Relaxed structures from a DFT study of randomly placed Si atoms on Ta sites in TaC (Fm-3m); 12.0 per 100 lattice sites, or 24% of the Ta sites

They can include metastable forms, forms that only their symmetry keeps from distorting, and reference structures, such as a clean host or a free molecule. Many lattices were held, and may come from another functional. Learned potentials proposed many of the starting structures, and made any amorphous part.

A periodic cell (104 C, 25 Si and 79 Ta atoms), relaxed in PBEsol with the lattice free:
208
Lattice="6.5793 -8.7745 6.5662 -10.937 -6.5571 0.0034 4.3886 -6.5745 -10.9375" pbc="T T T"
C -4.348 -15.415 -8.874
C -2.181 -13.134 -8.885
Ta 2.196 -10.925 -8.788
C 4.386 -6.579 -8.757
Ta -4.356 -13.15 -8.75
Ta -0.008 -13.137 -8.731
Ta -2.161 -10.943 -8.724
C -2.177 -8.769 -8.724
Ta 4.38 -8.762 -8.737
Ta -0.001 -8.717 -8.749
Ta 2.199 -6.602 -8.732
C -4.373 -10.944 -8.59
C 0.021 -10.928 -8.629
C 2.19 -8.763 -8.628
C 6.645 -10.953 -6.681
Ta -4.4 -15.309 -6.596
Ta -2.174 -13.191 -6.562
Ta 6.557 -13.139 -6.606
C -4.339 -13.031 -6.556
Ta 4.409 -10.974 -6.562
C 0.106 -8.842 -6.572
C 4.257 -8.778 -6.566
Ta -2.199 -8.741 -6.589
Ta 0.002 -6.581 -6.566
Ta 4.424 -6.578 -6.581
Ta 2.211 -4.384 -6.563
Si -2.285 -17.542 -6.471
C -0.101 -17.533 -6.545
C -2.195 -15.464 -6.469
Ta 0.02 -15.344 -6.549
C 2.209 -15.327 -6.533
Ta 2.222 -13.136 -6.547
C 0.019 -13.007 -6.545
Si -4.332 -11.037 -6.525
C -2.156 -10.952 -6.451
C -6.4 -10.924 -6.54
Si 0.055 -10.902 -6.517
C 2.101 -10.834 -6.539
Si 2.166 -8.783 -6.51
C -4.364 -8.625 -6.548
C 4.401 -13.139 -6.442
C 2.187 -6.682 -6.437
C -2.288 -17.545 -4.467
C -4.217 -10.973 -4.514
C -0.094 -10.951 -4.484
Si -2.166 -10.783 -4.473
C 2.22 -8.672 -4.471
C -4.271 -6.538 -4.472
Si -2.242 -6.425 -4.471
C -0.16 -19.715 -4.372
Ta 2.185 -19.709 -4.352
C 2.205 -17.538 -4.358
C 6.595 -17.372 -4.449
C -4.263 -15.521 -4.405
Si -2.25 -15.405 -4.447
Ta 2.206 -15.357 -4.356
C -0.078 -15.341 -4.373
Si 6.591 -15.304 -4.382
C 8.67 -15.223 -4.357
C -2.159 -13.361 -4.385
Ta -4.344 -13.19 -4.373
Ta 0.036 -13.165 -4.374
Si 8.726 -13.16 -4.369
C 4.523 -11.092 -4.365
Ta -6.532 -10.937 -4.366
C -2.184 -8.77 -4.393
Ta 4.417 -8.811 -4.387
Ta -4.375 -8.739 -4.354
Ta 0.003 -8.732 -4.368
Si 2.318 -6.657 -4.443
C -0.097 -6.564 -4.408
C 4.297 -6.59 -4.374
C 2.222 -4.532 -4.403
Ta 0.03 -4.405 -4.394
Ta 0.024 -21.888 -4.349
Ta 0.065 -17.529 -4.341
Ta 4.376 -17.522 -4.302
C 4.488 -15.237 -4.348
C 6.532 -13.168 -4.275
Ta 2.205 -10.961 -4.338
Si 6.616 -11.018 -4.287
Si 4.438 -13.161 -4.198
C 2.36 -13.149 -4.229
C -6.553 -8.754 -4.223
C -2.167 -10.954 -2.372
C -2.195 -6.545 -2.37
C -2.177 -15.351 -2.292
C 6.59 -15.226 -2.274
C 8.665 -13.159 -2.287
C 6.583 -11.093 -2.28
C 2.202 -6.593 -2.337
Ta 2.186 -4.43 -2.25
Ta 0.019 -19.728 -2.195
C 0.024 -17.533 -2.161
Ta 2.223 -17.51 -2.162
Ta -0.012 -15.355 -2.213
Ta 4.414 -15.392 -2.173
Ta -4.362 -15.33 -2.192
Si 6.67 -13.175 -2.242
C -4.35 -13.141 -2.196
Ta -2.185 -13.141 -2.211
C 2.197 -11.057 -2.185
Ta 0.023 -10.95 -2.197
Ta -4.347 -10.946 -2.192
Ta 4.369 -10.939 -2.176
Ta -2.182 -8.763 -2.201
C 0.009 -8.757 -2.195
Ta 2.209 -8.765 -2.182
C 4.393 -8.771 -2.192
C -4.488 -8.749 -2.178
Ta -4.346 -6.566 -2.191
Ta -0.007 -6.569 -2.227
Ta 4.404 -6.593 -2.177
Ta -2.177 -4.338 -2.169
C 0.009 -4.244 -2.206
Ta -2.163 -17.526 -2.133
C 2.209 -15.249 -2.083
Si 2.26 -13.217 -2.129
C 4.298 -13.164 -2.125
C 0.142 -13.149 -2.123
C -6.565 -10.818 -2.058
C -8.713 -8.768 -2.102
Si -6.623 -8.75 -2.08
C -6.558 -6.617 -2.091
Si 0.236 -2.201 -2.135
C 6.501 -13.167 -0.171
Si 0.087 -13.196 -0.143
C 2.144 -13.218 -0.079
Si 4.484 -13.202 -0.094
C -6.659 -8.732 -0.072
Si -6.625 -6.553 -0.091
C -6.575 -4.488 -0.082
C 0.152 -2.185 -0.119
C -2.154 -17.543 0.004
Ta 0.03 -17.518 0.018
Ta -2.157 -15.358 0.018
C -4.339 -15.335 0.003
C 0.146 -15.227 0.023
Si 2.224 -15.234 0.007
Ta -4.342 -13.139 -0.005
C -1.967 -13.149 -0.008
C 0.008 -11.094 -0.016
C 4.405 -11.097 0.018
Ta 6.595 -10.963 0.011
Si -6.629 -10.87 -0.021
C -4.505 -10.939 -0.011
Ta -2.204 -10.947 -0.012
Ta 2.221 -10.936 -0.011
Si -8.695 -8.78 0.007
Ta -0.002 -8.761 -0.007
C 2.198 -8.774 0.004
Ta 4.4 -8.781 -0.004
Ta -4.362 -8.729 0.001
C -2.199 -8.741 0
C -8.661 -6.655 -0.003
C 0.008 -6.57 -0.02
Ta 2.196 -6.609 0.01
C -4.487 -6.531 -0.008
Ta -2.177 -6.537 0.004
C 4.391 -6.445 0.01
Ta -4.346 -4.365 0.021
Ta -0.026 -4.382 -0.005
C -2.175 -4.35 -0.015
Ta -2.17 -2.177 0.004
C 4.299 -15.224 0.087
C 2.3 -4.306 0.095
C 4.392 -13.224 2.054
Ta -2.137 -17.546 2.16
Ta -4.357 -15.332 2.189
C -2.143 -15.347 2.189
Ta 0.045 -15.334 2.228
C -4.366 -13.129 2.194
Ta -2.169 -13.144 2.219
Ta 2.174 -13.121 2.218
C -2.196 -10.952 2.189
Ta 0.017 -10.954 2.16
Ta 4.384 -10.962 2.207
C -6.651 -10.939 2.192
Ta -4.4 -10.944 2.19
C -4.387 -8.758 2.19
Ta -2.199 -8.756 2.206
C 0.005 -8.763 2.199
Ta 2.201 -8.787 2.182
C 4.388 -8.778 2.192
C -2.18 -6.554 2.197
Ta 0.03 -6.562 2.182
Ta 4.391 -6.603 2.196
C 2.206 -6.487 2.193
C 0.134 -4.372 2.175
Si 2.288 -4.298 2.156
C 0.016 -13.147 2.292
C 2.196 -10.952 2.29
C 6.599 -10.983 2.328
Ta -6.543 -8.719 2.253
Ta -2.211 -15.283 4.367
Ta -4.362 -13.149 4.393
C -2.025 -13.132 4.411
Si 0.074 -13.063 4.437
C 2.114 -13.027 4.399
C 0.109 -11.054 4.407
Ta -2.184 -10.958 4.395
C 4.267 -10.947 4.398
C 6.579 -8.923 4.396
Ta 4.415 -8.766 4.382
Ta -0.008 -8.722 4.4
Si 2.169 -10.921 4.481
C 2.188 -8.863 4.46
C 4.365 -6.476 4.5

A periodic cell (104 C, 25 Si and 79 Ta atoms), relaxed in PBEsol with the lattice free:
208
Lattice="-10.9284 0.0041 -6.5622 -4.3995 8.7523 8.7907 4.3842 8.7303 -8.7764" pbc="T T T"
C -6.481 8.647 -13.273
Si -4.456 8.58 -13.176
C -4.373 8.825 -11.178
C -6.546 6.555 -11.077
Ta -2.162 8.713 -10.98
C -0.001 8.746 -10.955
Si -4.257 10.836 -10.996
C -6.477 10.922 -10.968
Ta -8.722 6.556 -10.94
Ta -4.367 6.562 -10.929
Ta -6.551 8.758 -10.948
C -4.197 10.795 -8.877
C -6.391 4.382 -8.753
C -8.738 6.546 -8.759
Ta -6.584 6.548 -8.762
C -2.276 8.628 -8.769
Ta -8.733 8.733 -8.751
C -6.354 8.736 -8.775
Ta 0.001 8.739 -8.779
C 2.296 8.714 -8.772
C -8.732 10.932 -8.753
Ta -6.57 10.936 -8.796
Si -2.166 11.068 -8.777
Ta -8.736 13.111 -8.798
Ta -8.746 4.366 -8.736
C -4.26 6.543 -8.656
Si -2.243 6.569 -8.718
Si -4.245 8.802 -8.597
C -6.569 13.119 -8.629
C -2.066 10.969 -6.686
Si 0.007 11.052 -6.666
C -6.566 2.178 -6.556
Ta -6.613 4.374 -6.556
Ta -2.106 4.374 -6.577
C -4.351 4.503 -6.603
Ta -8.767 6.544 -6.582
C -6.49 6.567 -6.575
Si -4.238 6.581 -6.617
C -2.22 6.57 -6.63
Ta 0.001 6.563 -6.57
C 2.324 6.554 -6.574
C -4.35 8.645 -6.587
C -8.752 8.73 -6.552
Ta -6.576 8.739 -6.582
Ta 2.162 8.724 -6.606
Ta -2.104 8.797 -6.587
C 0.027 8.856 -6.592
Ta -8.752 10.91 -6.555
Ta -4.343 10.937 -6.551
C -6.544 11.072 -6.572
C 2.07 11.052 -6.606
C -4.498 13.095 -6.576
C -8.672 13.228 -6.556
Si -6.65 13.178 -6.555
C -6.711 15.212 -6.555
Si -8.784 15.286 -6.552
C -10.915 2.007 -6.534
Ta -8.748 2.194 -6.532
Ta -2.224 13.121 -6.535
C -10.862 15.358 -6.523
Si -10.857 17.381 -6.534
C -8.772 4.37 -6.41
Si -4.333 4.532 -4.638
C -4.257 6.581 -4.523
Si -4.321 8.66 -4.51
C -0.012 10.93 -4.52
C -6.576 13.13 -4.492
Ta -10.974 2.19 -4.368
Ta -6.525 2.188 -4.398
C -4.348 2.334 -4.365
C -6.309 4.4 -4.383
Ta 0 4.359 -4.369
C -11.003 4.467 -4.355
C -2.345 4.499 -4.387
C -8.851 6.401 -4.367
Ta -6.601 6.558 -4.365
C -0.166 6.559 -4.386
C -2.303 8.613 -4.398
C -6.392 8.729 -4.403
C 2.188 8.735 -4.397
Ta -8.716 8.757 -4.363
Ta 0.013 8.755 -4.404
C -4.372 10.767 -4.403
Ta -10.92 10.947 -4.387
C -8.756 10.924 -4.369
Ta -6.574 10.918 -4.375
Ta -2.184 10.921 -4.369
Ta 2.173 10.926 -4.383
Ta -4.403 13.105 -4.378
Ta 0.014 13.114 -4.368
C -10.938 13.237 -4.358
Si -10.894 15.347 -4.429
C -4.404 15.292 -4.369
C -8.863 15.365 -4.422
Si -9.034 4.357 -4.267
Si -11.003 6.536 -4.343
Si -2.248 6.579 -4.342
C -10.932 8.632 -4.267
Ta -8.752 13.094 -4.34
C -2.202 13.102 -4.256
Ta -6.572 15.32 -4.315
C -8.757 2.348 -4.245
C -8.762 4.257 -2.264
C -10.961 6.673 -2.275
Si -10.987 8.732 -2.25
C -4.366 8.725 -2.267
Ta -4.364 2.193 -2.193
C -2.186 2.187 -2.195
Ta -6.549 4.394 -2.219
Ta -2.203 4.372 -2.176
C -0.009 4.359 -2.193
Ta -8.712 6.547 -2.167
Ta 0.012 6.543 -2.199
C -6.552 6.557 -2.18
C -2.198 6.553 -2.245
C -8.88 8.734 -2.18
Ta -6.535 8.736 -2.194
Ta -2.217 8.732 -2.169
C -0.006 8.744 -2.19
C -13.04 8.825 -2.152
C -11.045 10.806 -2.169
Si -13.08 10.875 -2.152
Ta -8.76 10.941 -2.194
Ta -4.379 10.914 -2.195
Ta 0 10.925 -2.184
C -2.184 11.065 -2.181
Ta -10.912 13.126 -2.171
Ta -6.582 13.136 -2.207
C -4.258 13.118 -2.189
Si -2.151 13.171 -2.195
C -0.102 13.219 -2.177
C -2.096 15.194 -2.154
Ta -4.422 15.317 -2.165
C -6.626 2.188 -2.078
Ta 0.004 2.189 -2.148
Ta -10.968 4.341 -2.122
Ta -4.396 6.544 -2.147
C -6.579 10.939 -2.053
C -13.132 12.971 -2.14
C -8.75 13.133 -2.058
Si -0.022 15.293 -2.092
C -4.371 4.366 -2.014
C -6.592 15.294 -2.032
C -10.95 8.754 -0.06
C -2.198 13.105 -0.09
Ta -2.147 2.141 -0.021
C -6.478 4.314 0.026
Si -4.339 4.349 0.048
Ta 0.006 4.31 -0.022
Ta -8.79 4.384 0.012
C -4.268 6.446 0.04
Ta -6.574 6.55 0.008
Ta -10.95 6.568 -0.02
C -8.769 6.556 0.018
C -2.186 8.568 0.012
Ta -13.096 8.748 0.034
Ta -8.792 8.731 0.008
Ta -4.355 8.746 0.041
Ta -0.012 8.759 0.008
C -6.582 8.887 0.01
C -13.129 10.933 -0.042
C -4.52 10.92 0.015
Ta -2.201 10.92 -0.001
C -0.021 10.931 -0.008
Si -6.625 10.957 0.016
C -8.647 11.075 0.037
C -6.665 13.134 0.014
Ta -4.374 13.117 0.011
Ta -0.027 13.08 0.033
C -4.512 15.313 0.033
Ta -2.255 15.293 0.048
C -4.479 2.296 0.101
C -2.283 4.439 0.105
C -0.137 6.524 0.123
C -13.256 6.563 0.14
Ta -10.945 10.954 0.067
Si -8.675 13.139 0.103
Si -2.19 6.465 0.174
C -4.315 4.324 2.12
C -6.584 10.951 2.115
Si -2.235 4.391 2.155
C -2.141 6.444 2.157
Ta -8.75 6.549 2.206
C -6.583 6.559 2.201
Ta -6.575 8.736 2.211
C -4.391 8.741 2.232
Ta -10.967 8.752 2.229
C -8.781 8.765 2.219
Ta -2.23 8.751 2.188
Ta -4.374 10.931 2.211
C -4.371 13.127 2.223
Ta -2.212 13.119 2.225
Ta -4.424 6.556 2.252
C -13.215 8.658 2.343
Ta -8.79 10.934 2.251
C -2.181 10.914 2.317
C -2.202 4.387 4.249
Ta -2.242 6.549 4.434
Ta -6.589 6.586 4.397
Ta -4.397 8.74 4.419
C -11.097 8.765 4.398
Ta -8.775 8.774 4.43
C -6.575 8.77 4.422
Ta -6.587 10.946 4.429
C -4.245 10.916 4.424
C -4.397 6.57 4.553
Ta -6.619 8.764 6.627
C -4.393 8.613 6.738

A periodic cell (104 C, 25 Si and 79 Ta atoms), relaxed in PBEsol with the lattice free:
208
Lattice="-0.0142 -8.755 8.7522 -4.3645 8.7512 8.7555 -13.141 -2.2111 -2.1892" pbc="T T T"
Si -6.659 -2.259 0.036
C -13.135 -2.21 0.009
Ta -10.947 -2.223 -0.033
C -6.593 -0.146 -0.011
Ta -13.138 -0.019 0.036
C -8.668 -2.323 0.096
C -8.751 -4.443 2.108
C -6.687 -2.207 2.102
C -13.143 -4.408 2.184
Ta -10.953 -4.388 2.21
Ta -6.541 -4.418 2.231
Ta -13.133 -2.194 2.228
C -10.81 -2.197 2.208
Si -8.723 -2.172 2.188
Ta -4.396 -2.197 2.2
C -2.198 -2.179 2.184
C -13.148 -0.007 2.204
Ta -10.993 -0.013 2.202
Ta -6.542 -0.007 2.167
Ta -2.205 0.024 2.174
C -4.374 0.11 2.191
C -10.844 2.136 2.203
Ta -13.127 2.167 2.203
C -8.774 0.018 2.32
Si -8.729 2.105 2.272
C -4.364 2.19 4.151
C -8.765 -6.564 4.258
C -8.762 -2.103 4.266
C -8.754 2.056 4.301
Ta -6.534 2.195 4.333
Ta -10.949 -6.577 4.362
Ta -13.138 -4.39 4.391
C -10.939 -4.386 4.401
Ta -8.756 -4.377 4.414
Ta -4.372 -4.364 4.388
C -2.182 -4.38 4.392
C -13.152 -2.209 4.413
Ta -10.966 -2.205 4.426
Ta -6.559 -2.205 4.42
C -4.381 -2.191 4.376
Ta -2.199 -2.191 4.378
Ta -13.169 -0.027 4.378
Si -8.778 -0.033 4.399
Ta -4.382 -0.016 4.367
C -2.189 0.003 4.398
Ta -15.307 2.18 4.383
Ta -10.96 2.194 4.367
Ta -2.176 2.194 4.381
Ta -13.138 4.348 4.393
Ta -8.755 4.352 4.368
Ta -4.372 4.366 4.386
C -13.151 -6.6 4.462
C -6.563 -4.4 4.537
C -10.883 -0.01 4.518
C -6.651 -0.009 4.456
C -13.126 2.159 4.498
C -8.669 -0.003 6.426
Si -4.386 -6.574 6.513
Si -6.6 0.054 6.477
Ta -10.931 4.403 6.523
Ta -6.582 4.373 6.528
C -8.911 -8.762 6.578
C -13.047 -8.652 6.561
Si -11.01 -8.687 6.566
C -11.069 -6.663 6.574
C -2.308 -6.66 6.575
Si -13.15 -6.576 6.564
Ta -8.765 -6.569 6.572
C -6.466 -6.512 6.573
C -13.22 -4.504 6.575
Si -6.486 -4.524 6.615
Ta -10.913 -4.386 6.584
C -8.605 -4.415 6.563
Ta -2.181 -4.383 6.563
Ta -8.763 -2.264 6.582
Ta -13.117 -2.218 6.583
C -6.579 -2.151 6.567
Ta -4.407 -2.147 6.561
Ta -15.28 -0.027 6.562
Si -11.032 0 6.565
Ta -2.184 -0.034 6.621
C -13.033 0.101 6.586
C -4.499 0.13 6.568
C -11.026 2.088 6.578
C -6.447 2.104 6.554
C -15.191 2.162 6.579
Si -13.066 2.204 6.649
Ta -8.767 2.212 6.576
C -2.358 2.168 6.576
C -4.383 4.208 6.556
Ta -15.317 4.356 6.564
C -8.756 4.377 6.553
C -10.957 6.568 6.626
C -4.458 -4.506 6.677
C -15.314 -2.363 6.706
C -2.207 -2.209 6.693
C -10.939 -2.082 6.723
C -13.124 4.256 6.695
Si -4.411 2.115 6.777
C -2.212 -8.717 8.629
C -6.483 -4.406 8.629
C -10.96 -0.072 8.634
C -6.562 -0.025 8.63
C -10.969 -8.775 8.671
Ta -8.775 -8.761 8.739
C -13.146 -6.58 8.678
Ta -13.087 -4.411 8.736
Ta -8.773 -4.409 8.729
Si -4.485 -4.426 8.724
Ta -6.563 -2.186 8.719
Ta -8.746 -0.009 8.689
Ta -8.754 4.369 8.734
C -6.56 4.386 8.737
Ta -4.37 4.39 8.737
C -8.891 6.573 8.743
Ta -6.556 6.602 8.73
Ta -4.428 -8.739 8.769
Ta -10.941 -6.58 8.781
Ta -6.614 -6.625 8.779
Ta -2.197 -6.545 8.772
C -15.356 -4.295 8.76
C -10.938 -4.274 8.754
C -2.089 -4.275 8.754
Si -15.352 -2.271 8.763
C -4.282 -2.347 8.755
Si -2.212 -2.26 8.821
Si -10.946 -2.115 8.774
C -15.426 -0.163 8.758
Ta -4.386 -0.053 8.769
Ta -13.166 -0.005 8.795
Ta -15.33 2.172 8.753
Ta -10.902 2.166 8.778
C -8.758 2.179 8.753
Ta -6.597 2.156 8.777
C -4.356 2.17 8.778
C -13.114 2.298 8.775
C -15.224 4.353 8.752
Si -13.053 4.358 8.806
C -11.007 4.453 8.771
C -4.37 6.565 8.752
C -8.768 -6.606 8.865
C -4.393 -6.459 8.852
C -13.109 -2.188 8.853
C -8.863 -2.2 8.877
C -4.395 -4.46 10.79
C -15.179 -2.317 10.838
C -6.606 -6.587 10.927
Si -4.376 -6.479 10.889
C -2.291 -6.54 10.943
C -15.327 -6.424 10.936
C -8.756 -4.596 10.93
Ta -10.913 -4.473 10.934
C -13.239 -4.363 10.94
Ta -6.598 -4.375 10.937
Si -15.304 -4.34 10.876
Si -13.141 -2.387 10.871
C -11.047 -2.203 10.883
C -6.759 -2.207 10.914
Ta -4.443 -2.207 10.946
Si -8.788 -2.071 10.896
C -8.77 -0.092 10.9
Ta -6.571 -0.043 10.926
C -13.146 0.146 10.941
Ta -10.976 0.063 10.943
C -4.285 0.084 10.945
Ta -17.502 2.14 10.945
C -6.426 2.15 10.936
Si -4.301 2.119 10.927
C -15.223 2.158 10.933
Si -13.147 2.219 10.9
C -11.04 2.191 10.941
Ta -8.76 2.161 10.927
C -4.357 4.21 10.931
C -8.746 4.356 10.949
Ta -4.367 6.562 10.941
Ta -2.187 -4.372 10.955
Ta -15.299 -0.014 10.957
Ta -6.571 4.365 10.954
Si -10.984 -2.192 12.897
C -8.895 -2.215 12.947
C -15.337 -4.378 13.009
C -13.032 -2.214 12.978
C -4.352 2.176 13.016
C -6.579 -4.381 13.111
C -10.962 -4.262 13.111
Ta -6.575 -2.203 13.113
C -4.255 -2.194 13.11
C -10.957 -0.133 13.127
Ta -13.157 -0.023 13.133
Ta -8.763 -0.025 13.11
Ta -4.39 -0.009 13.133
Ta -10.954 2.162 13.112
Ta -6.544 2.182 13.117
Ta -15.316 -2.21 13.156
C -15.345 -0.026 13.242
C -6.561 -0.022 13.227
C -8.753 2.177 13.233
Ta -17.496 -2.223 15.302
Ta -13.135 -2.193 15.284
Ta -8.787 -2.207 15.301
Ta -4.386 -2.187 15.298
C -15.314 -2.102 15.304
C -6.599 -2.057 15.3
Ta -10.97 -0.031 15.317
C -4.498 0.002 15.317
C -8.68 0.124 15.314
Si -6.643 0.053 15.324
Ta -4.365 2.172 15.291
